Relaxed surfaces of HfCuGa (P63/mmc)

Miller indices refer to the conventional cell with roughly a = 4.2 Å, c = 6.3 Å. A slab's termination, or an adsorbate's site, needn't be the most stable one. Unless it was free, the lattice is the bulk crystal's, which may come from another functional.

A (0001) slab (4 Cu, 4 Ga and 4 Hf atoms), relaxed in r2SCAN with the first 6 atoms held:
12
Lattice="4.1936 0 0 -2.0968 3.6317 0 0 0 26.0075" pbc="T T F"
Hf 0 0 10.645
Cu 2.097 1.211 12.218
Ga 0 2.421 12.218
Hf 0 0 13.79
Ga 2.097 1.211 15.363
Cu 0 2.421 15.363
Hf 0 0 7.635
Cu 0 2.421 8.632
Ga 2.097 1.211 9.14
Hf 0 0 17.015
Cu 2.097 1.211 18.191
Ga 0 2.421 18.423

A (11-24) slab (18 Cu, 18 Ga and 18 Hf atoms), relaxed in r2SCAN with the first 18 atoms held:
54
Lattice="7.2635 0 0 0 10.4837 0 0 0 25.0642" pbc="T T F"
Cu 2.421 1.362 11.274
Ga 4.842 1.362 11.274
Hf 3.632 3.983 11.274
Ga 2.421 6.604 11.274
Cu 4.842 6.604 11.274
Hf 3.632 9.225 11.274
Hf 0 2.306 12.532
Cu 1.211 4.927 12.532
Ga 6.053 4.927 12.532
Hf 0 7.548 12.532
Ga 1.211 10.169 12.532
Cu 6.053 10.169 12.532
Hf 3.632 0.628 13.79
Ga 2.421 3.249 13.79
Cu 4.842 3.249 13.79
Hf 3.632 5.87 13.79
Cu 2.421 8.491 13.79
Ga 4.842 8.491 13.79
Ga 6.022 1.397 7.572
Hf 0.017 3.899 7.648
Ga 1.241 6.638 7.572
Hf 7.246 9.14 7.648
Cu 1.142 1.386 7.86
Cu 6.121 6.628 7.86
Hf 3.631 2.106 8.741
Hf 3.632 7.348 8.741
Cu 2.406 4.815 8.779
Ga 4.805 4.772 8.758
Ga 2.458 10.014 8.758
Cu 4.857 10.057 8.779
Cu 6.046 2.978 9.929
Cu 1.218 8.22 9.929
Ga 1.225 3.014 9.998
Ga 6.038 8.256 9.998
Hf 0 0.342 10.094
Hf 0 5.584 10.094
Hf 0 4.27 14.971
Hf 0 9.512 14.971
Cu 1.218 1.634 15.135
Ga 6.038 1.598 15.066
Ga 1.225 6.839 15.066
Cu 6.046 6.876 15.135
Hf 3.632 2.506 16.323
Cu 2.406 5.038 16.285
Ga 4.805 5.081 16.306
Hf 3.631 7.748 16.323
Ga 2.458 10.323 16.306
Cu 4.857 10.28 16.285
Cu 6.121 3.226 17.204
Cu 1.142 8.468 17.204
Hf 7.246 0.713 17.417
Hf 0.017 5.955 17.417
Ga 1.241 3.215 17.492
Ga 6.022 8.457 17.492

A (10-13) slab (24 Cu, 24 Ga and 24 Hf atoms), relaxed in r2SCAN with the first 30 atoms held:
72
Lattice="8.3871 0 0 2.0968 12.5805 0 0 0 25.8948" pbc="T T F"
Ga 2.097 4.98 10.98
Ga 6.29 4.98 10.98
Hf 2.097 7.863 11.132
Hf 6.29 7.863 11.132
Ga 2.097 10.746 11.283
Ga 6.29 10.746 11.283
Cu 4.194 9.697 11.888
Cu 8.387 9.697 11.888
Hf 2.097 0 12.039
Hf 6.29 0 12.039
Cu 2.097 2.883 12.191
Cu 6.29 2.883 12.191
Ga 4.194 1.834 12.796
Ga 8.387 1.834 12.796
Hf 4.194 4.717 12.947
Hf 8.387 4.717 12.947
Ga 4.194 7.6 13.099
Ga 8.387 7.6 13.099
Cu 2.097 6.552 13.704
Cu 6.29 6.552 13.704
Hf 2.097 9.435 13.855
Hf 6.29 9.435 13.855
Cu 2.097 12.318 14.007
Cu 6.29 12.318 14.007
Ga 4.194 11.27 14.612
Ga 8.387 11.27 14.612
Hf 2.097 1.572 14.763
Hf 6.29 1.572 14.763
Ga 2.097 4.455 14.914
Ga 6.29 4.455 14.914
Hf 8.385 1.937 7.749
Ga 8.385 4.732 7.794
Ga 4.196 4.706 7.9
Cu 2.077 3.605 8.464
Cu 6.311 3.611 8.47
Hf 2.092 6.37 8.473
Hf 6.294 6.388 8.472
Cu 6.286 9.311 8.904
Cu 2.103 9.455 8.973
Ga 4.172 8.175 9.074
Ga 8.409 8.208 9.131
Ga 2.113 1.306 9.414
Ga 6.273 1.306 9.414
Hf 4.268 11.011 9.383
Hf 8.31 11.019 9.383
Cu 8.387 0.041 9.628
Cu 4.192 0.349 10.226
Hf 4.192 3.056 10.178
Hf 8.388 3.082 10.32
Cu 8.388 6.016 10.307
Cu 4.193 6.117 10.492
Cu 8.388 3.317 15.403
Cu 4.192 3.419 15.588
Hf 4.192 6.353 15.575
Hf 8.388 6.379 15.717
Cu 8.388 9.086 15.669
Cu 4.194 9.393 16.267
Ga 2.08 8.129 16.481
Ga 6.308 8.129 16.48
Hf 2.022 11.005 16.511
Hf 6.367 10.996 16.512
Ga 4.172 1.227 16.764
Ga 8.408 1.259 16.821
Cu 4.187 12.56 16.922
Cu 6.295 0.124 16.991
Hf 6.287 3.046 17.422
Hf 2.101 3.064 17.422
Cu 2.117 5.83 17.431
Cu 6.269 5.824 17.424
Ga 8.385 4.729 17.995
Ga 4.195 4.703 18.101
Hf 4.195 7.498 18.146

A (20-23) slab (16 Cu, 16 Ga and 16 Hf atoms), relaxed in r2SCAN with the first 18 atoms held:
48
Lattice="4.1936 0 0 2.0968 16.6422 0 0 0 25.5235" pbc="T T F"
Ga 4.194 9.906 10.932
Hf 2.097 11.887 11.046
Ga 4.194 13.868 11.16
Cu 2.097 5.151 11.618
Hf 4.194 7.132 11.732
Cu 2.097 9.113 11.847
Ga 4.194 0.396 12.304
Hf 2.097 2.377 12.419
Ga 4.194 4.358 12.533
Cu 4.194 12.283 12.991
Hf 2.097 14.264 13.105
Cu 4.194 16.246 13.219
Ga 2.097 7.528 13.677
Hf 4.194 9.509 13.791
Ga 2.097 11.491 13.906
Cu 4.194 2.773 14.363
Hf 2.097 4.754 14.478
Cu 4.194 6.736 14.592
Hf 4.194 2.405 7.718
Cu 2.097 0.723 7.795
Cu 2.097 4.624 8
Ga 2.097 12.504 8.239
Hf 4.194 14.321 8.35
Ga 2.097 16.285 8.362
Hf 2.097 9.621 9.05
Cu 4.194 11.585 9.09
Cu 4.194 7.895 9.209
Ga 2.097 2.755 9.552
Ga 2.097 6.726 9.601
Hf 4.194 4.793 9.673
Cu 2.097 14.691 10.262
Cu 4.194 1.911 10.41
Hf 4.194 16.611 10.387
Ga 4.194 14.654 15.038
Hf 4.194 0.019 15.113
Ga 2.097 1.959 15.289
Cu 2.097 9.951 15.898
Hf 4.194 11.832 15.872
Cu 2.097 13.854 15.888
Ga 4.194 5.108 16.517
Hf 2.097 7.094 16.486
Ga 4.194 8.892 16.574
Cu 2.097 4.002 17.026
Cu 2.097 0.24 17.068
Hf 4.194 2.249 17.163
Ga 2.097 12.189 17.742
Hf 4.194 14.149 17.845
Ga 2.097 15.97 17.927
